Relaxed crystal structures

KMnP (P4/nmm), relaxed in r2SCAN:
{"group": "P4/nmm", "origin": 1, "cell": {"a": 4.216, "c": 7.691}, "sites": [["Mn", "2a", 0, 0, 0], ["P", "2c", 0, 0.5, 0.1743], ["K", "2c", 0, 0.5, 0.6471]]}

K3Mn2P2F (Imm2), relaxed in r2SCAN:
{"group": "Imm2", "cell": {"a": 21.297, "b": 4.139, "c": 4.139}, "sites": [["F", "2a", 0, 0, 0.043], ["K", "2b", 0, 0.5, 0.5069], ["K", "4c", 0.1214, 0, 0.0171], ["P", "4c", 0.3141, 0, 0.0172], ["Mn", "4c", 0.25, 0, 0.5172]]}

K3Mn2P2F (P4/nmm), relaxed in r2SCAN:
{"group": "P4/nmm", "origin": 1, "cell": {"a": 4.143, "c": 20.942}, "sites": [["Mn", "4f", 0, 0, 0.1866], ["P", "2c", 0, 0.5, 0.1215], ["P", "2c", 0, 0.5, 0.7482], ["K", "2c", 0, 0.5, 0.945], ["K", "2c", 0, 0.5, 0.3174], ["K", "2c", 0, 0.5, 0.5629], ["F", "2c", 0, 0.5, 0.4416]]}

K2MnPF (P4/nmm), relaxed in r2SCAN:
{"group": "P4/nmm", "origin": 1, "cell": {"a": 4.084, "c": 26.405}, "sites": [["Mn", "4f", 0, 0, 0.1503], ["P", "2c", 0, 0.5, 0.098], ["P", "2c", 0, 0.5, 0.7973], ["K", "2c", 0, 0.5, 0.9554], ["K", "2c", 0, 0.5, 0.2555], ["K", "2c", 0, 0.5, 0.6476], ["K", "2c", 0, 0.5, 0.4515], ["F", "2c", 0, 0.5, 0.3547], ["F", "2c", 0, 0.5, 0.5498]]}

K3Mn2P2F (P4/nmm), relaxed in r2SCAN:
{"group": "P4/nmm", "origin": 1, "cell": {"a": 4.332, "c": 18.919}, "sites": [["Mn", "4f", 0, 0, 0.1983], ["P", "2c", 0, 0.5, 0.1296], ["P", "2c", 0, 0.5, 0.7339], ["K", "2c", 0, 0.5, 0.9418], ["K", "2c", 0, 0.5, 0.3433], ["K", "2c", 0, 0.5, 0.5589], ["F", "2b", 0, 0, 0.5]]}

K3Mn2P2F (R-3m), relaxed in r2SCAN:
{"group": "R-3m", "cell": {"a": 4.164, "c": 38.713}, "sites": [["K", "3a", 0, 0, 0], ["K", "6c", 0, 0, 0.1312], ["P", "6c", 0, 0, 0.2676], ["Mn", "6c", 0, 0, 0.3991], ["F", "3b", 0, 0, 0.5]]}
